Relaxed surfaces of EuGaAg4 (P-6m2)

Miller indices refer to the conventional cell with roughly a = 5.6 Å, c = 4.5 Å. A slab's termination, or an adsorbate's site, needn't be the most stable one. Unless it was free, the lattice is the bulk crystal's, which may come from another functional.

A (11-21) slab (40 Ag, 10 Eu and 10 Ga atoms, net moment 71.3 μB), relaxed in r2SCAN with the first 14 atoms held:
60
Lattice="7.2298 0 0 -1.042 14.4221 0 0 0 27.4512" pbc="T T F"
Ag 2.508 4.415 12.526
Ag 1.987 11.626 12.526
Ag 2.757 1.919 13.726
Ag 0.249 3.12 13.738
Ga 4.994 4.323 13.726
Eu 0 6.726 13.726
Ag 3.615 6.715 13.714
Ag 2.236 9.13 13.726
Ag -0.272 10.331 13.738
Ga 4.473 11.534 13.726
Eu -0.521 13.937 13.726
Ag 3.094 13.926 13.714
Ag 5.265 1.85 14.925
Ag 4.744 9.061 14.925
Ag 4.294 9.503 8.088
Ag 5.145 0.159 8.933
Ga -0.024 2.057 8.903
Ag 4.323 6.896 8.941
Ag 1.947 8.36 8.904
Ga -0.441 9.485 8.92
Ag 5.35 11.854 8.941
Ag 2.577 1.16 8.994
Ag 5.792 4.346 9.007
Eu 2.155 4.497 8.992
Eu 1.826 11.855 9.024
Ag -0.337 6.978 9.999
Ag -0.692 14.138 10.162
Ag 1.316 2.075 11.344
Ag 4.7 5.635 11.323
Ga 2.176 6.838 11.28
Eu 4.415 9.287 11.277
Ag 4.173 12.925 11.27
Eu 4.991 2.122 11.357
Ag 0.013 4.564 11.376
Ag 0.796 9.209 11.352
Ag -0.544 11.659 11.363
Ga 1.732 14.136 11.361
Ag 4.477 13.726 16.037
Ag 2.966 0.488 16.111
Ag 6.302 4.169 16.08
Ag 5.064 6.629 16.116
Ag 2.475 7.693 16.101
Ga 0.01 8.913 16.113
Eu 2.267 11.317 16.105
Ga 0.503 1.77 16.171
Eu 2.797 4.146 16.176
Ag 5.884 11.294 16.223
Ag -0.344 13.742 17.344
Ag 0.332 6.41 17.408
Ag 0.441 3.772 18.4
Ag 4.46 12.349 18.433
Eu 5.337 1.501 18.451
Ag 5.205 5.216 18.496
Ga 2.772 6.52 18.544
Ag 1.497 8.885 18.463
Eu 5.014 8.879 18.453
Ag 0.264 11.342 18.534
Ag 2.044 1.509 18.594
Ga 2.044 13.468 18.571
Ag 2.973 3.979 19.375

A (10-10) slab (12 Ag, 3 Eu and 3 Ga atoms, net moment 21.5 μB), relaxed in r2SCAN with the first 6 atoms held:
18
Lattice="4.4648 0 0 0 5.6865 0 0 0 28.5923" pbc="T T F"
Ag 2.232 0 12.671
Eu 0 2.843 12.655
Ga 0 0 14.296
Ag 2.232 1.407 15.109
Ag 2.232 4.279 15.109
Ag 0 2.843 15.938
Eu 0 0 7.837
Ag 2.232 2.843 7.757
Ga 0 2.843 9.326
Ag 2.232 1.433 10.195
Ag 2.232 4.254 10.195
Ag 0 0 11.038
Eu 0 0 17.602
Ag 2.232 2.843 17.584
Ga 0 2.843 19.442
Ag 2.232 1.41 19.963
Ag 2.232 4.276 19.963
Ag 0 0 20.658

A (11-22) slab (24 Ag, 6 Eu and 6 Ga atoms, net moment 42.8 μB), relaxed in r2SCAN:
36
Lattice="7.2298 0 0 0 9.8492 0 0 0 26.0126" pbc="T T F"
Ag 0.461 7.33 8.04
Ga 2.764 6.25 8.546
Ag 2.482 3.474 8.75
Eu 2.763 9.635 8.783
Ag 6.357 9.827 8.849
Ag 5.067 7.386 9.226
Ag 5.282 2.426 9.593
Ga 0.612 1.762 10.132
Eu 0.316 4.945 10.433
Ag 4.131 4.963 10.424
Ag 0.202 8.049 10.656
Ag 3.03 2.401 11.217
Ag 2.906 7.35 11.166
Ag 1.811 0.026 12.024
Eu 5.513 0.206 12.079
Ga 5.466 6.707 12.158
Ag 5.358 3.423 12.31
Ag 0.698 2.502 12.777
Ag 0.865 7.426 13.236
Ag 3.435 8.348 13.703
Ga 3.327 1.782 13.854
Eu 3.28 5.13 13.933
Ag 6.981 4.95 13.989
Ag 5.887 2.426 14.846
Ag 5.762 7.325 14.796
Ag 1.361 3.124 15.357
Eu 1.247 0.021 15.579
Ag 4.662 0.038 15.588
Ga 0.951 6.687 15.881
Ag 3.511 7.35 16.42
Ag 3.726 2.461 16.787
Eu 6.03 4.71 17.229
Ag 2.436 4.903 17.164
Ag 6.311 8.398 17.263
Ga 6.029 1.325 17.466
Ag 1.102 2.405 17.973

A (20-21) slab (40 Ag, 10 Eu and 10 Ga atoms, net moment 71.7 μB), relaxed in r2SCAN with the first 18 atoms held:
60
Lattice="10.5865 0 0 -3.0544 10.9551 0 0 0 26.2408" pbc="T T F"
Ga 2.239 3.576 11.324
Ga 0.712 9.053 11.324
Eu 7.532 2.1 12.042
Eu 6.005 7.578 12.042
Ag 2.239 0.624 12.761
Ag 0.712 6.102 12.761
Ag 4.122 2.64 13.113
Ag 3.366 5.351 13.113
Ag 8.644 5.362 13.135
Ag 2.595 8.117 13.113
Ag 1.839 10.829 13.113
Ag 7.117 10.839 13.135
Ga 6.005 4.626 13.48
Ga 4.478 10.103 13.48
Eu 0.712 3.15 14.198
Eu -0.816 8.628 14.198
Ag 6.005 1.674 14.917
Ag 4.478 7.152 14.917
Eu 7.49 10.931 7.998
Ag 2.208 9.503 8.445
Ag 3.637 3.953 8.742
Ag 1.06 3.06 8.758
Ag -0.469 8.907 8.767
Ag 7.237 0.581 8.868
Ag 6.374 3.179 8.895
Ag 5.547 6.058 8.89
Ag 4.947 8.719 8.862
Ga 9.032 2.639 9.151
Ga 7.591 7.886 9.157
Eu 3.806 1.02 9.914
Eu 2.219 6.572 9.869
Ag 7.69 5.116 10.395
Ag 5.955 10.502 10.723
Ag 0.306 1.577 10.996
Ag -0.365 4.273 10.999
Ag -1.129 7.111 10.983
Ag -1.958 9.771 10.976
Ag 3.317 9.778 10.96
Ag 5.043 4.36 11.062
Ag 3.358 0.942 15.247
Ag 1.787 6.398 15.241
Ag 8.68 0.938 15.325
Ag 7.851 3.677 15.265
Ag 7.096 6.391 15.255
Ag 6.39 9.167 15.307
Ga 0.753 0.221 15.542
Ga -0.93 5.633 15.918
Eu 2.951 9.684 16.392
Eu 4.524 4.192 16.454
Ag -0.804 2.895 17.046
Ag 8.328 8.059 17.05
Ag 1.851 2.022 17.376
Ag 1.288 4.708 17.394
Ag 0.463 7.581 17.375
Ag -0.443 10.173 17.354
Ag 7.04 1.737 17.481
Ag 5.452 7.628 17.467
Ga 4.395 1.188 17.713
Ga 2.963 6.742 17.693
Eu 6.8 10.749 18.246

A (10-10) slab (12 Ag, 3 Eu and 3 Ga atoms, net moment 21.6 μB), relaxed in r2SCAN with the first 6 atoms held:
18
Lattice="4.4648 0 0 0 5.6865 0 0 0 28.6086" pbc="T T F"
Ga 0 0 12.655
Ag 2.232 1.407 13.467
Ag 2.232 4.279 13.467
Ag 0 2.843 14.296
Eu 0 0 15.938
Ag 2.232 2.843 15.954
Ga 0 2.843 7.968
Ag 2.232 1.48 8.556
Ag 2.232 4.206 8.556
Ag 0 0 9.246
Ag 2.232 0 10.987
Eu 0 2.843 11.039
Ga 0 2.843 17.563
Ag 2.232 1.441 18.411
Ag 2.232 4.246 18.411
Ag 0 0 19.232
Eu 0 2.843 20.773
Ag 2.232 0 20.893

A (21-31) slab (24 Ag, 6 Eu and 6 Ga atoms, net moment 42.8 μB), relaxed in r2SCAN with the first 16 atoms held:
36
Lattice="7.2298 0 0 3.2783 10.0661 0 0 0 25.1983" pbc="T T F"
Ag 2.757 1.457 10.596
Ag 3.007 4.167 11.166
Ag 4.657 9.18 11.183
Eu 8.272 9.188 11.169
Ga 3.278 6.854 11.742
Ag 8.022 5.683 12.016
Ag 5.515 4.519 12.314
Ag 4.136 2.177 12.901
Eu 7.751 2.185 12.887
Ag 5.764 7.23 12.884
Ga 6.036 9.917 13.46
Ag 3.55 8.746 13.735
Ag 8.272 7.582 14.032
Ag 5.243 0.226 14.602
Eu 3.278 5.248 14.605
Ag 6.893 5.24 14.619
Ag 6.217 3.142 7.841
Eu 2.75 3.046 7.887
Ag 8.011 8.175 8.029
Ga 5.033 0.774 8.266
Ag 5.824 9.627 8.606
Ag 3.311 8.338 8.957
Ag 9.081 5.997 9.338
Ag 7.474 1.04 9.395
Eu 5.627 6.132 9.453
Ga 7.755 3.753 10.024
Ag 5.299 2.552 10.383
Ga 5.458 2.843 15.343
Ag 2.985 1.753 15.495
Ag 0.492 0.527 15.769
Ag 7.956 3.229 16.208
Ag 9.748 8.026 16.311
Eu 6.045 8.212 16.262
Ga 8.313 5.829 16.933
Ag 5.721 5.016 17.108
Ag 3.163 4.013 17.276

A (21-32) slab (32 Ag, 8 Eu and 8 Ga atoms, net moment 57 μB), relaxed in r2SCAN with the first 19 atoms held:
48
Lattice="7.2298 0 0 1.7153 12.0969 0 0 0 26.4298" pbc="T T F"
Ga 3.952 6.434 11.075
Ag 4.201 1.552 11.311
Ag 1.466 7.61 11.325
Ag 6.188 8.79 11.552
Eu 8.424 11.146 12.028
Ag 4.809 11.159 12.019
Ga 1.715 1.405 12.505
Ag 3.68 8.619 12.741
Ag 6.459 2.581 12.755
Ag 3.952 3.761 12.981
Ag 2.573 6.13 13.448
Eu 6.188 6.117 13.458
Ga 8.424 8.473 13.934
Ag 1.444 3.59 14.17
Ag 5.938 9.649 14.185
Ag 3.431 10.829 14.411
Ag 0.337 1.101 14.878
Eu 3.952 1.088 14.887
Ga 6.188 3.444 15.364
Eu 4.558 2.188 8.026
Ag 0.92 2.465 7.968
Ga 6.734 4.66 8.19
Ag 4.147 5.457 8.492
Ag 1.611 6.493 8.663
Ag 8.684 11.59 8.659
Eu 3.876 9.098 9.226
Ag 7.631 9.127 9.191
Ag 2.144 0.508 9.596
Ga 6.189 11.404 9.634
Ag 6.389 6.63 9.907
Ag 6.864 1.684 10.255
Eu 1.757 4.075 10.644
Ag 5.407 4.093 10.627
Ag 3.754 4.715 15.597
Ag 1.169 5.81 15.746
Ag 8.083 10.74 15.68
Eu 3.312 8.204 16.244
Ag 7.096 8.181 16.346
Ga 5.65 10.382 16.946
Ag 3.206 11.702 17.021
Ag 6.009 5.615 17.072
Ag 6.249 1.004 17.245
Eu 1.37 3.237 17.692
Ag 4.678 3.227 17.814
Ag 3.709 0.675 18.115
Ga 3.652 5.656 18.302
Ag 1.19 6.585 18.367
Ag 5.371 7.919 18.463

A (10-11) slab (32 Ag, 8 Eu and 8 Ga atoms, net moment 57.3 μB), relaxed in r2SCAN with the first 20 atoms held:
48
Lattice="7.2298 0 0 2.7573 10.4566 0 0 0 28.691" pbc="T T F"
Ag 1.9 2.374 12.135
Eu 5.515 2.359 12.14
Ag 8.022 4.962 12.135
Eu 3.278 7.587 12.14
Ag 6.893 7.602 12.135
Ag 5.786 10.191 12.135
Ga 3.278 4.495 13.243
Ga 8.272 9.723 13.243
Ag 0.77 0.33 13.805
Ag 5.764 5.558 13.805
Ag 3.278 1.402 14.345
Ag 8.272 6.63 14.345
Ag 5.786 0.913 15.443
Eu 1.042 3.538 15.448
Ag 4.657 3.553 15.443
Ag 3.55 6.142 15.443
Ag 2.421 8.782 15.443
Eu 6.036 8.766 15.448
Ga 1.042 0.446 16.551
Ga 6.036 5.674 16.551
Ag 7.459 9.381 8.02
Ag 6.27 1.186 8.863
Ag 2.932 8.952 8.852
Eu 2.822 1.318 8.957
Ag 5.274 3.741 8.974
Ag 4.101 6.472 8.993
Eu 7.796 6.363 9.067
Ga 5.47 8.62 9.788
Ga 7.718 3.249 9.92
Ag 2.907 4.339 10.314
Ag 8.071 9.642 10.631
Ag 0.594 0.253 10.991
Ag 5.433 5.41 11.126
Ag 8.46 6.723 17.132
Ag 3.572 1.52 17.154
Ag 6.186 2.718 17.569
Ag 3.771 7.765 17.604
Ag 5.123 9.922 18.705
Eu 8.932 10.058 18.691
Ag 6.198 7.22 18.786
Ag 1.407 2.174 18.913
Eu 3.782 4.686 18.902
Ag 7.556 4.725 19.012
Ga 8.617 7.005 19.907
Ga 3.726 1.386 19.968
Ag 6.073 2.526 20.264
Ag 3.846 7.892 20.326
Ag 6.837 9.098 20.69

A (11-21) slab (20 Ag, 5 Eu and 5 Ga atoms, net moment 35.6 μB), relaxed in r2SCAN with the first 12 atoms held:
30
Lattice="7.2298 0 0 0.521 7.211 0 0 0 26.264" pbc="T T F"
Ag 2.757 0.323 11.327
Ag 5.265 1.524 11.315
Ga 0.521 2.727 11.327
Ag 1.9 5.119 11.339
Eu 5.515 5.13 11.327
Ag 3.007 2.82 12.526
Eu 0.521 0.485 13.726
Ag 4.136 0.474 13.738
Ag 5.515 2.888 13.726
Ag 0.793 4.089 13.714
Ga 3.278 5.292 13.726
Ag 5.764 5.385 14.925
Ag 5.223 4.926 8.03
Ga 5.038 0.205 8.891
Ag 6.269 2.56 8.889
Ag 3.05 6.208 8.94
Eu 2.832 2.606 8.994
Ag 0.53 4.914 8.976
Ag 0.242 0.259 10.095
Ag 1.108 5.48 16.024
Ga 5.536 0.668 16.105
Ag 6.967 3.028 16.111
Eu 3.325 3.098 16.124
Ag 3.644 6.666 16.266
Ag 0.737 0.667 17.348
Ag 2.429 5.347 18.45
Eu 6.081 5.552 18.399
Ag 3.158 1.118 18.548
Ag 5.719 2.139 18.467
Ga 1.071 3.043 18.552

A (21-31) slab (48 Ag, 12 Eu and 12 Ga atoms, net moment 86.1 μB), relaxed in r2SCAN with the first 30 atoms held:
72
Lattice="7.2298 0 0 -0.6733 20.1323 0 0 0 25.7852" pbc="T T F"
Ag 3.007 4.167 11.166
Eu 1.042 9.188 11.169
Ag 4.657 9.18 11.183
Ag 6.285 14.233 11.166
Ag 0.705 19.246 11.183
Eu 4.32 19.254 11.169
Ga 3.278 6.854 11.742
Ga 6.557 16.92 11.742
Ag 0.793 5.683 12.016
Ag 4.071 15.749 12.016
Ag 5.515 4.519 12.314
Ag 1.563 14.585 12.314
Eu 0.521 2.185 12.887
Ag 4.136 2.177 12.901
Ag 5.764 7.23 12.884
Ag 0.184 12.243 12.901
Eu 3.799 12.251 12.887
Ag 1.812 17.296 12.884
Ga 6.036 9.917 13.46
Ga 2.084 19.983 13.46
Ag 3.55 8.746 13.735
Ag -0.402 18.812 13.735
Ag 1.042 7.582 14.032
Ag 4.32 17.648 14.032
Ag 5.243 0.226 14.602
Eu 3.278 5.248 14.605
Ag 6.893 5.24 14.619
Ag 1.291 10.292 14.602
Ag 2.942 15.306 14.619
Eu 6.557 15.314 14.605
Ag 2.263 13.123 7.823
Eu 6.113 12.953 7.927
Ag 4.034 18.265 8.084
Ga 1.224 10.647 8.27
Ga 4.752 0.789 8.505
Ag 1.754 19.592 8.643
Ag 6.026 9.577 8.713
Ag 3.096 8.513 8.898
Ag 6.546 18.28 9.052
Ag 5.069 15.972 9.268
Ag 0.095 0.984 9.442
Ag 1.765 6.165 9.448
Ag 3.592 11.146 9.424
Eu 1.681 16.157 9.449
Eu 5.558 6.16 9.541
Ga 0.602 3.748 10.007
Ga 3.798 13.787 10.015
Ag 5.335 2.674 10.272
Ag 2.696 1.567 10.443
Ag 1.329 12.617 10.366
Ag 6.009 11.517 10.703
Ga 5.533 2.912 15.196
Ga 1.561 12.924 15.315
Ag 2.987 1.677 15.391
Ag 6.322 11.92 15.541
Ag 3.817 10.708 15.678
Ag 0.49 0.506 15.795
Eu 5.966 8.242 16.27
Ag 2.43 8.281 16.303
Ag 4.044 13.371 16.252
Ag 0.804 3.274 16.364
Eu 2.021 18.304 16.355
Ag 5.577 18.283 16.42
Ga 1.021 5.952 16.901
Ga 4.331 16.004 16.965
Ag 1.779 15.076 17.112
Ag 5.854 4.933 17.233
Ag 3.444 3.557 17.334
Ag 6.406 14.255 17.357
Ag 3.511 6.252 17.711
Eu 5.564 1.215 17.901
Ag 2.099 1.149 17.96

A (11-20) slab (16 Ag, 4 Eu and 4 Ga atoms, net moment 29.1 μB), relaxed in r2SCAN:
24
Lattice="4.4648 0 0 0 9.8492 0 0 0 26.8612" pbc="T T F"
Ag 2.232 7.215 7.886
Ag 2.232 0.089 9.222
Eu 0 4.978 9.2
Ag 0 8.317 9.18
Ga 0 1.585 9.309
Ag 2.232 2.608 10.325
Ag 2.232 7.413 10.639
Ag 0 3.218 11.932
Ag 2.232 4.929 11.978
Ga 0 6.548 12.058
Eu 0 9.779 12.073
Ag 2.232 2.419 13.373
Ag 2.232 7.344 13.488
Ga 0 1.624 14.803
Eu 0 4.854 14.788
Ag 2.232 0.004 14.883
Ag 0 8.143 14.929
Ag 2.232 2.488 16.222
Ag 2.232 7.532 16.537
Ag 2.232 5.014 17.639
Ga 0 6.51 17.552
Eu 0 0.053 17.661
Ag 0 3.392 17.681
Ag 2.232 2.29 18.975

A (30-31) slab (28 Ag, 7 Eu and 7 Ga atoms, net moment 50.3 μB), relaxed in r2SCAN with the first 13 atoms held:
42
Lattice="5.6865 0 0 2.8432 14.2711 0 0 0 26.2449" pbc="T T F"
Ag 2.843 10.471 11.597
Ag 1.436 5.439 12.344
Ag 4.251 5.439 12.344
Ag 5.686 3.058 12.352
Ga 2.843 7.815 12.352
Eu 5.686 12.572 12.352
Ag 5.686 0.39 13.138
Eu 2.843 2.491 13.893
Ag 5.686 7.248 13.893
Ag 4.251 9.63 13.885
Ag 7.122 9.63 13.885
Ga 2.843 12.005 13.893
Ag 5.686 4.581 14.679
Eu 5.686 0.11 7.999
Ag 2.843 2.012 8.516
Ga 5.686 13.657 9.241
Ag 2.843 8.887 9.31
Ag 4.305 11.33 9.315
Ag 7.068 11.33 9.315
Eu 5.686 4.244 9.361
Ag 2.843 6.235 9.987
Ga 2.843 3.636 10.733
Ag 1.44 1.244 10.834
Ag 4.247 1.244 10.834
Eu 5.686 8.454 10.804
Ag 2.843 13.128 10.875
Ag 5.686 11.436 15.369
Ag 4.252 13.816 15.434
Ag 7.12 13.816 15.434
Eu 2.843 6.725 15.472
Ga 5.686 1.858 15.641
Ag 5.686 8.738 16.166
Ag 2.843 1.396 16.881
Ag 1.447 3.786 16.915
Ag 4.24 3.786 16.915
Eu 2.843 10.925 17.02
Ga 5.686 6.079 17.264
Ag 5.686 12.833 17.722
Ag 2.843 5.742 18.311
Ag 4.21 8.151 18.435
Ag 7.163 8.151 18.435
Ga 5.686 10.324 18.465
